Relaxed point defects in ZnPd5Ni4Ti2 (P4/mmm)

Each is one defect in a periodic cell, named by the atoms that it adds and removes. Nearby atoms may have rearranged, and its site needn't be the most stable one. Unless it was free, the lattice is the bulk crystal's, which may come from another functional.

One Ti vacancy (Ni32Pd40Ti15Zn8, net moment 9.2 μB), relaxed in r2SCAN:
95
Lattice="7.5701 7.5701 0 -7.5701 7.5701 0 0 0 11.0553" pbc="T T T"
Pd -1.887 1.887 -0.001
Pd 1.887 1.887 -0.001
Zn 0 3.78 0.009
Pd -5.683 5.683 -0.001
Pd -1.896 5.674 0.009
Pd 1.896 5.674 0.009
Pd 5.683 5.683 -0.001
Zn -3.79 7.57 0.009
Zn 3.79 7.57 0.009
Pd -1.896 9.466 0.009
Pd 1.896 9.466 0.009
Zn 0 11.36 0.009
Ni 0 1.893 1.765
Ni -1.891 3.775 1.779
Ni 1.891 3.775 1.779
Ni -3.795 5.679 1.779
Ni 0 5.677 1.776
Ni 3.795 5.679 1.779
Ni -5.678 7.57 1.765
Ni -1.893 7.57 1.776
Ni 1.893 7.57 1.776
Ni 5.678 7.57 1.765
Ni -3.795 9.461 1.779
Ni 0 9.463 1.776
Ni 3.795 9.461 1.779
Ni -1.891 11.365 1.779
Ni 1.891 11.365 1.779
Ni 0 13.248 1.765
Pd -1.858 1.858 3.526
Pd 1.858 1.858 3.526
Ti -3.785 3.785 3.475
Ti 0 3.777 3.479
Ti 3.785 3.785 3.475
Pd -5.713 5.713 3.526
Pd -1.894 5.676 3.521
Pd 1.894 5.676 3.521
Pd 5.713 5.713 3.526
Ti -3.793 7.57 3.479
Ti 0 7.57 3.456
Ti 3.793 7.57 3.479
Pd -1.894 9.464 3.521
Pd 1.894 9.464 3.521
Ti 0 11.363 3.479
Pd 0 1.889 5.546
Pd -1.893 3.783 5.52
Pd 1.893 3.783 5.52
Pd -3.787 5.677 5.52
Pd 0 5.678 5.522
Pd 3.787 5.677 5.52
Pd -5.681 7.57 5.546
Pd -1.892 7.57 5.522
Pd 1.892 7.57 5.522
Pd 5.681 7.57 5.546
Pd -3.787 9.463 5.52
Pd 0 9.462 5.522
Pd 3.787 9.463 5.52
Pd -1.893 11.357 5.52
Pd 1.893 11.357 5.52
Pd 0 13.251 5.546
Pd -1.9 1.9 7.537
Pd 1.9 1.9 7.537
Pd -5.67 5.67 7.537
Pd -1.889 5.681 7.526
Pd 1.889 5.681 7.526
Pd 5.67 5.67 7.537
Pd -1.889 9.46 7.526
Pd 1.889 9.46 7.526
Ti 0 0 7.581
Ti -3.785 3.785 7.6
Ti 0 3.766 7.561
Ti 3.785 3.785 7.6
Ti -3.804 7.57 7.561
Ti 0 7.57 7.606
Ti 3.804 7.57 7.561
Ti 0 11.375 7.561
Ni 0 1.894 9.28
Ni -1.888 3.792 9.281
Ni 1.888 3.792 9.281
Ni -3.778 5.682 9.281
Ni 0 5.669 9.285
Ni 3.778 5.682 9.281
Ni -5.676 7.57 9.28
Ni -1.901 7.57 9.285
Ni 1.901 7.57 9.285
Ni 5.676 7.57 9.28
Ni -3.778 9.458 9.281
Ni 0 9.471 9.285
Ni 3.778 9.458 9.281
Ni -1.888 11.348 9.281
Ni 1.888 11.348 9.281
Ni 0 13.247 9.28
Zn 0 7.57 11.05
Zn 0 0 11.05
Zn -3.785 3.785 11.053
Zn 3.785 3.785 11.053
